Relaxed structures: β-Al0.75In0.5Ga0.75O3/β-Al1.25In0.5Ga0.25O3 on β-Ga2O3(010)

Each layer is strained to the substrate's lattice, and an alloy is one ordered cell. In a superlattice, the layers' middles were held while the interfaces relaxed.

A superlattice of the two layers (Al29Ga13In14O84), relaxed in r2SCAN:
140
Lattice="5.809 0 0 -2.9251 11.8998 0 0 0 21.6707" pbc="T T T"
Al 4.339 1 0.019
O 0.148 1.756 0.012
O 2.818 6.118 0.035
In -0.043 7.907 0.018
O 0.154 10.076 0.026
O 2.718 10.157 0.014
Ga 0.014 4.796 1.523
Al 1.57 10.19 1.549
O -1.449 11.82 1.503
O 4.328 0.121 1.568
Al 1.278 1.73 1.564
O 1.462 3.659 1.559
O 4.297 3.861 1.553
Ga 2.88 7.115 1.583
O -1.404 8.05 1.571
O 1.423 8.234 1.559
Al 4.338 0.993 3.122
O 0.15 1.75 3.116
O 2.726 1.822 3.108
In 2.944 3.966 3.112
O 0.075 5.773 3.101
O 2.822 6.111 3.129
In -0.043 7.912 3.123
O 0.206 10.061 3.122
O 2.679 10.12 3.114
Ga -1.464 10.896 3.098
O 4.336 0.115 4.675
Al 1.278 1.742 4.675
O 1.465 3.662 4.675
O 4.297 3.859 4.675
Ga 0.013 4.788 4.675
Ga 2.881 7.113 4.675
O -1.408 8.064 4.675
O 1.417 8.223 4.675
Al 1.568 10.181 4.675
O -1.449 11.844 4.675
Al 4.339 0.994 6.234
O 0.146 1.763 6.234
O 2.73 1.828 6.234
In 2.943 3.969 6.234
O 0.081 5.777 6.234
O 2.832 6.117 6.234
In -0.047 7.91 6.234
O 0.207 10.057 6.234
O 2.677 10.111 6.234
Ga -1.466 10.882 6.234
O 4.332 0.118 7.788
Al 1.271 1.743 7.784
O 1.464 3.664 7.795
O 4.297 3.871 7.796
Ga 0.016 4.803 7.821
Ga 2.886 7.116 7.779
O -1.397 8.052 7.796
O 1.421 8.221 7.788
Al 1.564 10.182 7.796
O -1.445 11.845 7.798
Al 4.339 0.994 9.342
O 0.149 1.752 9.346
O 2.82 6.116 9.326
In -0.03 7.891 9.344
O 0.209 10.051 9.338
O 2.68 10.118 9.348
O 2.73 1.833 9.374
In 2.943 3.973 9.361
O 0.083 5.739 9.429
Ga -1.46 10.888 9.368
O 4.328 0.115 10.891
Al 1.286 1.736 10.894
O 1.418 3.689 10.899
O 4.324 3.935 10.902
Al 0.017 4.777 10.931
Ga 2.89 7.113 10.874
O -1.398 8.056 10.889
O 1.43 8.23 10.901
Al 1.57 10.183 10.911
O -1.447 11.82 10.957
Al 4.339 0.999 12.435
O 0.146 1.758 12.442
In 2.938 3.98 12.444
O 2.812 6.12 12.424
In -0.033 7.878 12.434
O 0.156 10.064 12.435
O 2.72 10.153 12.444
O 2.73 1.843 12.451
O 0.08 5.699 12.46
Al -1.462 10.887 12.46
O 4.321 0.118 13.978
Al 1.289 1.723 13.977
O 1.417 3.687 13.983
O 4.322 3.935 13.985
Al 0.016 4.778 13.992
Ga 2.887 7.111 13.973
O -1.395 8.041 13.979
O 1.432 8.236 13.978
Al 1.573 10.189 13.984
O -1.446 11.789 13.987
Al 4.338 1 15.521
O 0.151 1.743 15.521
O 2.725 1.835 15.521
In 2.935 3.978 15.521
O 0.078 5.701 15.521
O 2.804 6.117 15.521
In -0.027 7.884 15.521
O 0.157 10.068 15.521
O 2.72 10.161 15.521
Al -1.46 10.895 15.521
O 4.319 0.119 17.058
Al 1.289 1.72 17.058
O 1.415 3.685 17.058
O 4.324 3.931 17.058
Al 0.015 4.78 17.058
Ga 2.889 7.115 17.058
O -1.395 8.045 17.058
O 1.436 8.24 17.058
Al 1.572 10.192 17.058
O -1.445 11.788 17.058
Al 4.341 0.996 18.603
O 0.154 1.742 18.601
O 2.728 1.835 18.597
In 2.934 3.979 18.594
O 0.078 5.709 18.58
O 2.807 6.123 18.609
In -0.031 7.889 18.604
O 0.157 10.07 18.6
O 2.72 10.162 18.597
Al -1.461 10.896 18.594
O 4.325 0.117 20.146
Al 1.295 1.72 20.145
O 1.414 3.689 20.133
O 4.325 3.934 20.129
Al 0.015 4.78 20.103
O -1.406 8.061 20.14
O 1.43 8.245 20.145
Al 1.58 10.191 20.136
O -1.448 11.786 20.132
Ga 2.884 7.116 20.157
O 0.08 5.748 21.598
O 2.728 1.834 21.654
In 2.937 3.976 21.666
Al -1.465 10.895 21.665
